Relaxed crystal structures

Mg3CdS4 (Pmn21), relaxed in r2SCAN+rVV10:
{"group": "Pmn2_1", "cell": {"a": 8.079, "b": 6.994, "c": 6.52}, "sites": [["Cd", "2a", 0, 0.1661, 0], ["Mg", "2a", 0, 0.8313, 0.4993], ["Mg", "4b", 0.2497, 0.334, 0.4988], ["S", "2a", 0, 0.1647, 0.3908], ["S", "2a", 0, 0.8228, 0.874], ["S", "4b", 0.2569, 0.3376, 0.8734]]}

Cs2Mg2CdS4 (Ibam), relaxed in r2SCAN+rVV10:
{"group": "Ibam", "cell": {"a": 6.074, "b": 11.725, "c": 14.168}, "sites": [["Cs", "8j", 0.2376, 0.1152, 0], ["Cd", "4b", 0.5, 0, 0.25], ["Mg", "8g", 0, 0.228, 0.25], ["S", "16k", 0.2231, 0.3599, 0.1505]]}

Mg4CdS5 (I-4), relaxed in r2SCAN+rVV10:
{"group": "I-4", "cell": {"a": 8.976, "c": 5.681}, "sites": [["Cd", "2a", 0, 0, 0], ["Mg", "8g", 0.1982, 0.4005, -0.0005], ["S", "2d", 0, 0.5, 0.75], ["S", "8g", 0.1036, 0.2058, 0.259]]}

LiMg2CdAlS5 (C2), relaxed in r2SCAN+rVV10:
{"group": "C2", "cell": {"a": 5.651, "b": 27.258, "c": 5.647, "beta": 89.96}, "sites": [["Cd", "2a", 0, 0, 0], ["Mg", "2b", 0, 0.4998, 0.5], ["Al", "2a", 0, 0.5994, 0], ["Li", "2b", 0, 0.0983, 0.5], ["Mg", "2a", 0, 0.1976, 0], ["Cd", "2b", 0, 0.6991, 0.5], ["Mg", "2a", 0, 0.8025, 0], ["Mg", "2b", 0, 0.3047, 0.5], ["Li", "2a", 0, 0.4012, 0], ["Al", "2b", 0, 0.9003, 0.5], ["S", "4c", 0.2727, 0.0535, 0.2426], ["S", "4c", 0.256, 0.1444, 0.7685], ["S", "4c", 0.2362, 0.2523, 0.2429], ["S", "4c", 0.2656, 0.3548, 0.7392], ["S", "4c", 0.258, 0.4462, 0.2721]]}

LiMg2CdAlS5 (Cc), relaxed in r2SCAN+rVV10:
{"group": "Cc", "cell": {"a": 19.786, "b": 6.906, "c": 6.382, "beta": 90.03}, "sites": [["Cd", "4a", 0, 0.3247, 0.992], ["Al", "4a", 0.1025, 0.835, -0.0157], ["Li", "4a", 0.198, 0.3369, -0.0072], ["Mg", "4a", 0.2906, 0.8408, -0.0042], ["Mg", "4a", 0.3932, 0.3352, -0.0046], ["S", "4a", 0.004, 0.3157, 0.3939], ["S", "4a", 0.1009, 0.86, 0.3448], ["S", "4a", 0.1892, 0.33, 0.3723], ["S", "4a", 0.296, 0.8303, 0.3731], ["S", "4a", 0.3933, 0.3317, 0.3757]]}

Mg2CdBeS4 (Pmn21), relaxed in r2SCAN+rVV10:
{"group": "Pmn2_1", "cell": {"a": 7.799, "b": 6.7, "c": 6.326}, "sites": [["Cd", "2a", 0, 0.1564, 0], ["Be", "2a", 0, 0.826, 0.5017], ["Mg", "4b", 0.2476, 0.3289, 0.5006], ["S", "2a", 0, 0.1293, 0.4014], ["S", "2a", 0, 0.8119, 0.8368], ["S", "4b", 0.2784, 0.325, 0.8848]]}
